Relaxed structures: amorphous Sn55In19Si18Al8 oxide

A learned potential made each cell by melting and quenching, and DFT then relaxed it at 0 K.

A cell of the glass, with its volume free (Al3In7O65Si6Sn19), relaxed in r2SCAN+rVV10:
100
Lattice="10.7402 0 0 0 10.7402 0 0 0 10.7402" pbc="T T T"
O 1.493 7.832 0.14
O 9.196 8.92 0.058
O 1.69 1.011 0.339
O 6.434 6.682 0.301
In 1.994 4.462 0.441
O 4.367 0.335 0.675
Sn 10.446 1.306 0.706
O 4.026 8.111 0.79
O 0.273 3.324 0.871
Si 5.936 0.2 0.971
Sn 10.46 7.654 0.961
O 3.437 2.799 1.054
O 8.356 4.882 1.078
Sn 7.468 2.94 1.324
Al 3.001 0.992 1.584
O 0.298 5.929 1.745
O 6.382 9.566 1.72
O 8.998 0.475 1.786
O 6.335 1.445 1.921
Al 9.956 4.354 1.913
Sn 6.963 6.191 2.105
O 8.672 7.46 2.129
Sn 8.355 9.45 2.112
O 6.013 4.195 2.274
O 2.609 10.019 2.27
O 2.675 4.879 2.409
O 0.108 9.052 2.442
O 8.967 2.964 2.629
O 0.698 0.95 2.712
Sn 4.122 8.415 2.704
Sn 4.156 3.604 2.851
Si 1.162 10.125 3.045
O 5.617 7.164 3.192
O 3.441 1.712 3.255
O 0.044 4.301 3.504
Sn 1.232 5.869 3.618
O 2.85 7.171 3.785
O 7.855 5.711 3.877
In 10.462 2.339 4.052
O 8.459 9.3 4.092
O 4.476 9.712 4.204
O 4.587 4.731 4.536
O 1.581 10.075 4.627
O 0.167 7.189 4.766
In 8.85 7.392 4.935
Sn 3.176 0.881 5.121
Sn 6.422 5.223 5.134
O 9.697 0.797 5.333
O 1.907 5.049 5.374
O 6.746 0.779 5.496
O 1.571 2.009 5.541
O 4.593 2.283 5.612
Sn 3.484 6.17 5.616
Sn 8.21 10.261 5.881
O 10.318 3.437 5.994
O 6.951 3.466 6.019
O 5.371 6.776 6.005
O 6.976 8.595 6.045
Sn 4.845 8.955 6.006
Si 6.051 2.03 6.235
In 0.997 8.688 6.207
O 7.851 5.989 6.432
O 2.992 7.969 6.361
O 9.614 8.879 6.564
O 3.926 10.597 6.673
Sn 10.729 1.523 6.884
Sn 8.836 4.23 7.074
In 1.515 4.159 7.235
O 3.528 5.142 7.448
O 1.018 10.551 7.356
O 10.452 5.475 7.545
Al 6.616 7.408 7.485
O 8.955 2.249 7.702
O 6.038 1.731 7.861
O 5.408 8.715 7.947
O 8.194 10.547 8.021
O 1.076 2.419 8.342
O 0.377 7.862 8.407
O 5.829 6.042 8.49
O 8.003 7.622 8.601
Si 4.24 5.788 8.82
Sn 9.448 9.139 8.768
In 4.846 10.5 8.753
O 3.548 1.4 8.856
O 8.105 4.372 8.861
Si 0.184 6.291 8.883
Sn 1.76 0.493 9.132
Sn 7.679 1.602 9.089
O 3.457 7.124 9.221
O 1.387 5.294 9.343
O 2.956 9.604 9.493
O 10.523 0.116 9.63
Sn 7.765 5.994 9.829
In 4.532 2.724 10.004
O 3.939 4.696 10
O 6.514 0.185 10.139
O 9.836 6.359 10.113
O 6.489 2.946 10.268
Si 2.953 8.187 10.325
O 8.814 2.165 10.625

A cell of the glass, with its volume free (Al3In7O65Si6Sn19), relaxed in r2SCAN+rVV10:
100
Lattice="10.7438 0 0 0 10.7438 0 0 0 10.7438" pbc="T T T"
O 0.69 10.717 0.125
Al 1.398 6.184 0.557
O 3.107 9.754 0.601
O 3.122 6.725 0.694
Sn 9.939 8.485 0.737
O 0.045 2.98 0.757
Sn 7.193 10.117 0.771
O 4.972 1.401 0.939
O 4.58 4.185 1.138
In 7.024 6.579 1.225
O 2.516 2.125 1.349
Sn 6.199 2.994 1.438
O 10.61 6.506 1.478
O 7.49 4.642 1.633
O 5.529 9.346 1.635
O 1.858 4.718 1.685
O 8.111 8.333 1.734
O 7.323 1.199 1.827
Si 1.295 3.118 1.753
In 3.524 0.454 2.246
Sn 3.795 5.625 2.215
O 5.44 6.817 2.585
O 0.02 8.763 2.645
O 9.067 10.639 3.026
Si 10.423 6.208 3.084
O 0.917 2.579 3.213
O 3.202 8.282 3.222
Si 8.17 1.182 3.282
O 10.069 4.674 3.279
O 8.925 2.579 3.362
O 6.087 3.215 3.441
Sn 5.129 8.707 3.623
O 1.935 0.057 3.732
In 7.896 4.504 3.686
O 9.031 6.815 3.696
Sn 8.992 8.82 3.744
O 4.852 0.012 3.824
O 0.997 6.682 3.938
Sn 1.504 8.864 4.148
O 3.653 5.336 4.165
O 3.628 2.372 4.297
Al 10.372 3.265 4.325
O 7.092 8.858 4.321
O 7.255 0.987 4.611
Sn 5.439 1.802 4.837
Sn 1.87 1.802 4.912
O 6.651 5.555 5.065
O 1.13 4.005 5.193
O 10.649 1.704 5.318
Al 4.959 4.933 5.323
O 10.362 9.086 5.286
Sn 2.005 5.74 5.491
O 8.902 3.814 5.631
O 4.964 8.532 5.721
O 2.169 7.784 5.874
O 5.641 3.476 6.106
In 6.73 9.752 6.168
O 2.58 10.465 6.391
O 5.558 0.746 6.62
O 3.769 5.45 6.612
Sn 7.409 4.578 6.745
O 8.452 0.163 6.791
In 9.411 2.025 6.912
O 2.166 2.425 6.921
Sn 3.47 8.755 7.089
Sn 9.788 9.538 7.218
O 0.998 5.554 7.307
O 7.951 8.463 7.381
O 6.172 5.957 7.681
O 7.635 2.885 7.872
O 8.609 5.774 7.928
Sn 2.094 0.756 8.022
O 0.002 0.457 8.122
O 0.066 8.196 8.143
Si 5.257 0.467 8.197
O 4.98 9.622 8.204
Sn 1.46 3.835 8.284
O 10.341 3.126 8.468
Sn 4.434 5.688 8.569
Sn 10.373 6.362 8.619
O 4 1.295 8.747
O 3.638 7.476 8.717
Sn 7.324 7.283 8.859
O 2.268 9.7 8.907
O 6.551 0.785 9.128
O 3.314 4.209 9.153
Si 7.29 2.253 9.328
O 1.738 2.135 9.519
O 0.846 5.37 9.83
Sn 10.516 1.629 10.089
O 6.266 3.217 10.118
O 8.987 7.117 10.106
O 6.56 8.769 10.094
O 8.577 1.891 10.184
O 5.811 6.393 10.162
In 3.76 2.604 10.469
Si 1.76 9.598 10.452
O 1.036 8.119 10.697
In 4.514 8.297 10.667
O 9.006 10.074 10.684

A cell of the glass, with its volume free (Al2In6O64Si7Sn19), relaxed in r2SCAN+rVV10:
98
Lattice="10.7006 0 0 0 10.7006 0 0 0 10.7006" pbc="T T T"
Sn 2.606 8.072 0.306
Sn 5.444 10.601 0.286
O 1.782 6.148 0.389
O 5.3 2.117 0.457
O 6.438 8.82 0.475
O 2.983 3.659 0.618
O 10.045 5.033 0.592
O 4.631 5.588 0.604
O 3.44 10.03 0.625
O 10.046 2.362 1.014
Si 2.261 0.345 1.169
O 9.449 8.727 1.198
In 9.079 6.711 1.47
Si 10.038 3.809 1.7
O 6.977 6.422 1.735
O 1.215 9.916 1.667
Sn 3.092 5.338 1.842
O 3.217 7.491 2.12
O 5.443 0.117 2.281
O 8.514 0.246 2.291
O 2.853 1.383 2.276
Sn 4.824 2.105 2.412
O 0.779 3.877 2.45
O 8.767 4.184 2.59
Sn 10.209 9.914 2.747
O 4.447 4.131 2.909
O 6.766 2.3 2.959
O 0.168 8.001 3.23
Si 7.639 1.022 3.447
Si 6.875 6.677 3.367
O 8.446 7.158 3.547
O 2.155 5.624 3.66
O 5.674 7.629 3.771
In 2.193 8.081 3.863
O 0.641 0.623 4.047
Si 1.007 4.487 3.972
In 5.211 9.583 4.054
O 8.85 1.857 4.23
O 6.837 5.255 4.212
O 3.214 9.885 4.256
O 4.525 2.056 4.433
O 10.308 5.154 4.432
In 2.542 1.262 4.621
Sn 8.652 3.959 4.595
O 6.924 10.693 4.565
O 9.486 9.777 4.699
Sn 5.288 3.948 4.777
O 1.392 3.228 4.894
Sn 9.772 7.781 5.01
Sn 10.038 0.887 5.58
O 7.012 3.267 5.588
O 1.165 8.049 5.622
O 4.388 5.105 6.049
O 7.999 8.115 6.135
O 9.553 3.085 6.309
O 2.974 2.156 6.544
O 9.981 6.487 6.497
O 5.273 9.205 6.458
Sn 7.147 9.899 6.659
O 8.542 0.627 6.917
O 1.821 5.2 6.973
O 6.083 1.085 7.143
In 0.997 3.247 7.056
O 0.542 1.137 7.17
Sn 7.619 2.46 7.319
Si 3.427 5.482 7.282
O 3.198 7.15 7.315
Sn 1.021 7.198 7.433
O 2.867 10.208 7.595
Sn 4.152 1.1 7.719
O 8.103 5.33 7.741
O 10.337 8.741 7.73
O 6.044 3.68 8.039
Sn 8.735 7.259 7.955
Sn 4.185 8.723 8.11
Si 6.714 5.123 8.487
O 6.007 6.611 8.5
O 7.621 9.03 8.471
In 0.828 10.28 8.566
O 3.759 4.962 8.747
O 10.668 6.388 8.938
O 8.604 2.842 8.984
O 4.983 10.407 9.062
O 3.625 2.346 9.181
O 0.973 3.668 9.294
O 1.779 8.539 9.3
O 4.298 7.857 9.943
O 9.872 10.591 9.893
Al 0.611 5.26 10.038
Al 2.16 2.683 10.114
Sn 4.771 3.848 10.104
O 6.654 4.815 10.128
O 8.253 7.174 10.103
Sn 8.949 1.569 10.355
Sn 8.296 9.272 10.353
O 7.358 0.428 10.467
O 1.644 1.077 10.543
Sn 6.054 6.871 10.612

A cell of the glass, with its volume free (Al3In7O65Si6Sn19), relaxed in r2SCAN+rVV10:
100
Lattice="10.8465 0 0 0 10.8465 0 0 0 10.8465" pbc="T T T"
O 5.333 8.165 0.421
Sn 9.354 8.73 0.391
O 10.667 4.786 0.529
O 6.03 5.173 0.54
O 2.433 6.429 0.639
Sn 3.136 0.34 0.74
In 0.563 2.736 0.962
O 0.045 7.478 0.967
O 2.185 9.416 1.02
Si 7 3.901 1.174
O 5.992 2.656 1.439
In 4.261 6.623 1.649
O 10.119 10.205 1.679
Sn 6.424 9.274 1.771
O 4.883 10.759 1.829
O 8.256 8.193 2.037
Sn 1.007 5.974 2.115
O 2.044 1.063 2.266
O 9.842 2.257 2.262
O 1.601 3.991 2.32
O 7.822 4.458 2.433
O 7.42 0.091 2.527
Sn 1.062 9.882 2.732
O 5.594 7.774 2.872
Sn 5.855 1.35 2.957
O 10.16 5.664 3.191
O 2.673 6.73 3.201
Sn 9.289 0.436 3.29
O 5.071 5.37 3.256
Sn 9.323 3.769 3.539
O 0.399 8.112 3.505
Sn 9.33 7.521 3.725
O 4.102 2.171 3.78
O 2.777 9.637 3.825
In 1.91 2.67 3.923
O 0.233 0.224 4.077
O 6.572 2.836 4.118
Si 5.843 6.585 4.114
O 7.485 6.74 4.241
O 8.692 1.731 4.641
O 5.659 10.748 4.626
Sn 4.931 3.839 4.75
O 8.811 9.326 4.683
O 0.073 3.282 4.767
Sn 2.968 7.94 4.803
In 3.685 0.275 5.026
O 4.923 7.543 5.149
O 3.02 4.277 5.18
O 8.523 4.174 5.412
O 5.945 5.417 5.519
O 2.236 1.543 5.633
Al 7.514 2.564 5.663
O 9.599 6.783 5.676
O 1.882 6.976 6.103
In 5.88 9.266 6.131
Sn 7.8 5.955 6.191
Si 8.716 9.166 6.328
O 5.839 2.764 6.434
Al 2.234 5.26 6.385
O 3.673 9.287 6.364
Sn 10.313 3.296 6.715
O 7.514 7.996 6.669
O 7.799 10.446 6.841
O 0.586 4.919 6.887
O 8.513 2.462 7.223
In 0.068 7.107 7.236
O 10.056 9.026 7.216
O 4.147 0.685 7.255
Al 2.246 1.458 7.353
O 0.548 1.923 7.697
O 3.117 5.237 7.868
O 7.923 5.33 8.011
O 1.871 10.711 8.101
Sn 5.118 2.128 8.199
O 3.174 2.705 8.37
O 5.752 9.327 8.389
Sn 3.686 9.8 8.394
Sn 7.956 3.496 8.898
O 5.874 3.908 8.921
O 9.937 3.999 8.869
In 7.713 10.764 8.902
Si 2.855 4.2 9.027
O 6.754 1.658 9.115
O 5.406 6.456 9.123
O 2.862 8.19 9.116
Sn 0.269 0.363 9.165
O 0.388 6.469 9.243
O 9.341 0.909 9.61
O 1.425 4.026 9.683
Sn 6.551 7.932 9.68
Si 0.063 4.934 9.775
O 8.467 7.516 9.843
O 4.116 0.319 9.887
Si 5.327 5.069 9.901
O 0.03 9.313 9.918
O 3.858 4.482 10.262
Sn 1.503 7.947 10.478
O 1.396 1.266 10.591
O 8.044 3.6 10.829
O 7.461 9.71 10.757

A cell of the glass, with its volume free (Al3In7O67Si6Sn20), relaxed in r2SCAN+rVV10:
103
Lattice="10.9377 0 0 0 10.9377 0 0 0 10.9377" pbc="T T T"
In 4.045 5.491 0.043
Sn 4.461 2.159 0.11
O 5.694 0.502 0.154
Al 9.474 4.185 0.291
O 1.042 10.388 0.33
O 5.778 3.689 0.373
O 3.147 3.573 0.678
O 9.584 2.443 0.763
In 7.35 7.944 0.933
O 9.217 9.152 0.914
O 3.598 9.402 0.922
Sn 1.057 6.471 1.221
O 5.633 6.555 1.229
Si 2.131 9.794 1.439
O 2.992 6.359 1.622
O 1.146 1.919 1.94
Al 2.196 3.31 2.149
O 9.202 4.391 2.149
O 7.784 0.819 2.152
O 4.612 1.827 2.153
O 1.014 4.593 2.224
In 7.087 5.015 2.187
O 1.281 8.579 2.174
In 5.759 0.118 2.345
O 6.833 9.313 2.442
O 8.031 6.804 2.533
O 2.396 10.924 2.527
Sn 8.969 2.306 2.712
Sn 8.743 10.116 2.751
O 10.296 0.546 2.856
Sn 4.508 6.713 2.953
O 0.138 6.797 3.013
O 5.213 4.836 3.083
Si 1.035 0.647 3.203
O 7.165 3.179 3.282
Sn 10.51 4.881 3.619
O 4.028 8.53 3.572
O 3.081 3.436 3.682
Si 0.401 8.418 3.661
Sn 5.16 2.955 3.782
O 9.686 8.692 3.75
O 0.891 10.004 4.16
O 10.077 2.954 4.32
O 5.691 1.015 4.401
O 1.486 1.495 4.513
In 8.052 7.465 4.56
O 6.036 7.134 4.726
O 7.93 10.472 4.69
O 3.414 6.24 4.78
O 9.318 5.812 4.958
O 0.851 4.989 5.182
O 0.832 7.925 5.25
Si 6.654 0.135 5.427
Sn 2.789 4.448 5.395
Sn 4.355 7.998 5.479
O 4.639 3.54 5.734
O 5.641 9.859 5.912
Sn 0.301 1.951 5.975
O 10.351 0.023 6.134
O 3.091 9.546 6.136
Sn 10.764 6.471 6.263
Sn 1.095 9.835 6.278
O 9.322 7.922 6.534
O 7.118 3.997 6.581
O 6.999 1.128 6.732
O 1.872 3.286 6.854
Al 4.349 10.462 6.942
O 4.28 1.23 7.131
O 9.699 2.325 7.183
O 1.521 0.729 7.267
Sn 5.716 2.745 7.297
O 4.105 7.187 7.329
O 1.345 6.116 7.581
In 9.012 0.381 7.706
O 9.999 5.303 7.706
Sn 8.641 3.89 7.794
O 7.235 7.138 7.833
Si 8.466 8.211 7.916
O 7.864 9.696 7.875
O 1.077 8.928 8.122
Sn 2.727 1.951 8.303
O 4.742 9.615 8.395
Sn 5.535 7.516 8.722
Sn 2.24 7.424 8.812
O 4.392 3.045 8.917
O 7.082 3.235 9.044
Sn 0.593 4.67 9.097
O 9.373 7.96 9.242
O 10.116 0.142 9.527
O 1.295 2.758 9.507
O 9.745 3.644 9.499
O 5.651 5.55 9.495
O 2.292 5.554 9.801
O 3.875 7.662 9.926
O 3.305 0.788 9.981
Si 6.621 4.385 10.114
O 6.28 8.666 10.262
Sn 10.517 9.236 10.259
Sn 4.628 9.956 10.301
O 1.016 7.795 10.55
In 0.273 1.452 10.882
O 7.886 5.014 10.92
O 10.778 5.388 10.924

A cell of the glass, with its volume free (Al2In6O64Si7Sn19), relaxed in r2SCAN+rVV10:
98
Lattice="10.7206 0 0 0 10.7206 0 0 0 10.7206" pbc="T T T"
O 8.948 5.782 0.143
Si 2.705 9.096 0.271
In 10.062 1.891 0.459
O 1.288 2.694 0.539
O 10.643 10.566 0.634
Sn 4.225 6.052 0.739
O 6.5 0.867 1.089
O 6.581 3.512 1.151
Sn 1.855 4.347 1.519
O 4.004 4.246 1.649
Si 9.536 6.27 1.555
O 0.073 7.405 1.591
O 8.453 7.694 1.556
O 5.903 6.681 1.674
Sn 6.615 8.597 1.841
O 2.407 8.986 1.843
Sn 9.766 9.227 1.764
Si 7.141 2.12 1.854
O 8.747 2.165 1.928
O 10.686 4.933 1.934
O 2.983 6.245 2.584
O 8.003 9.905 2.562
O 8.618 5.609 2.819
Al 6.874 5.886 2.995
Sn 1.568 7.655 3.088
O 5.395 9.667 3.089
O 2.852 0.689 3.367
O 6.629 1.944 3.431
O 2.188 3.621 3.369
O 0.119 9.264 3.507
Sn 3.898 4.606 3.754
O 5.893 4.77 3.835
O 6.933 7.411 3.868
Sn 10.113 4.76 4.04
Sn 6.898 0.045 4.065
O 0.018 2.818 4.128
O 0.597 6.37 4.241
Sn 3.871 10.088 4.506
Sn 1.871 1.864 4.617
O 2.629 8.392 4.64
O 8.767 0.418 4.706
O 8.407 3.703 4.714
O 4.279 2.977 5.033
In 6.417 3.203 5.271
Si 7.514 7.742 5.346
O 9.181 7.876 5.275
Sn 10.119 9.778 5.319
O 5.526 0.426 5.484
Sn 9.423 2.147 5.521
O 3.613 5.515 5.531
O 7.199 9.313 5.568
O 0.32 0.793 5.654
O 2.782 0.333 5.9
O 4.765 8.775 5.977
O 1.85 3.282 6.065
O 10.073 5.141 6.07
Sn 3.366 7.362 6.303
O 7.08 6.68 6.45
O 7.65 1.959 6.649
In 10.336 7.059 6.838
Sn 3.685 3.648 6.896
Al 5.983 9.876 6.853
O 5.625 4.135 7.116
O 1.591 6.377 7.141
Sn 0.676 4.339 7.341
O 10.408 9.146 7.27
O 10.078 2.793 7.36
O 2.558 8.674 7.667
Sn 3.009 10.628 7.807
O 3.633 1.911 7.963
O 4.271 6.534 7.984
Sn 6.175 5.825 8.095
O 7.267 9.54 8.083
O 4.947 10.393 8.226
Sn 8.33 2.471 8.463
O 2.321 4.132 8.48
O 7.896 4.671 8.514
O 10.368 5.715 8.649
O 1.345 0.599 8.768
In 2.337 6.954 9.065
O 7.131 7.11 9.245
Sn 10.571 10.022 9.244
O 9.247 0.901 9.37
Si 7.524 8.664 9.396
O 6.593 2.413 9.453
Si 9.157 5.019 9.505
In 2.524 2.274 9.68
O 9.561 3.477 9.858
O 9.105 8.79 9.871
O 5.343 4.906 9.993
O 1.37 8.681 10.046
In 5.4 0.404 10.149
O 3.362 10.473 10.441
Si 5.694 3.355 10.493
O 4.404 2.368 10.587
O 3.781 7.846 10.599
O 6.525 9.218 10.64
O 2.356 5.599 10.706
